Crystal record: LaSb2O4Br (P4/mmm)

This crystal was derived from LaBi2O4Br (P4/mmm; itself a constructed crystal) by replacing Bi by Sb.

HSE06: hybrid DFT (our DFT code), gave the structure
r2SCAN: meta-GGA DFT (our DFT code), relaxed for itself
MACE-MPA-0: machine-learned potential, relaxed for itself

Computing times, on virtual CPUs of a shared AMD EPYC server
Method | k-points | One run
HSE06 (our DFT code) | 7×7×3 | 38 s on 2 CPUs
r2SCAN (our DFT code) | 7×7×3 | 23 s on 1 CPU
r2SCAN+D3(BJ) (our DFT code) | 7×7×3 | 15 s on 1 CPU
HLE17 (VASP) | 7×7×3 | not given
CAM-B3LYP (our DFT code) | 4×4×2 | 63 s on 1 CPU
MACE-MPA-0 | n/a | under 1 s on 1 CPU
One run is the wall time to compute the 8-atom cell from scratch, at fixed geometry with those k-points, plus any analysis of its bands, orbitals and charges, which differs between methods. Semilocal runs correct the energies, forces and stresses of CAM-B3LYP (our DFT code) for a coarse k-mesh, and a single run's time leaves them out.

Spin-orbit coupling is left out of the properties listed below, though the crystal holds Sb. The formation energy's elemental references include the Br2 molecule.

The crystal is tetragonal (P4/mmm). Its primitive cell in POSCAR format:
LaSb2O4Br
1.0
3.8638 0 0
0 0 -3.8638
0 9.2519 0
O Br La Sb
4 1 1 2
Direct
0 0.5 0.1668
0 0.5 0.8332
0.5 0 0.1668
0.5 0 0.8332
0 0 0.5
0 0 0
0.5 0.5 0.2749
0.5 0.5 0.7251

La has 8 O at 2.47 Å; Sb has 4 Br at 3.44 and 4 O at 2.18 Å.

Property | HSE06 | r2SCAN | MACE-MPA-0
Band gap (eV) | 1.33 | 0.90 | n/a
Formation energy (eV/atom) | −1.935 | −2.084 | −2.077
Volume per atom (Å³) | 17.26 | 17.41 | 17.49
Harmonic-mean electron mass (m_e) | n/a | 0.273 | n/a
Harmonic-mean hole mass (m_e) | n/a | 0.81 | n/a

In HSE06 the gap is indirect. CAM-B3LYP typically makes a semiconductor's gap 2.5 eV too wide. The hybrid CAM-B3LYP in our DFT code disagrees on the band gap, giving 4.09 eV. LDA in the program VASP disagrees on the band gap, giving 0.31 eV.

At 0 K, HSE06 finds a vibration that is very soft or unstable, though PBEsol in the program GPAW finds no imaginary vibration at the zone centre.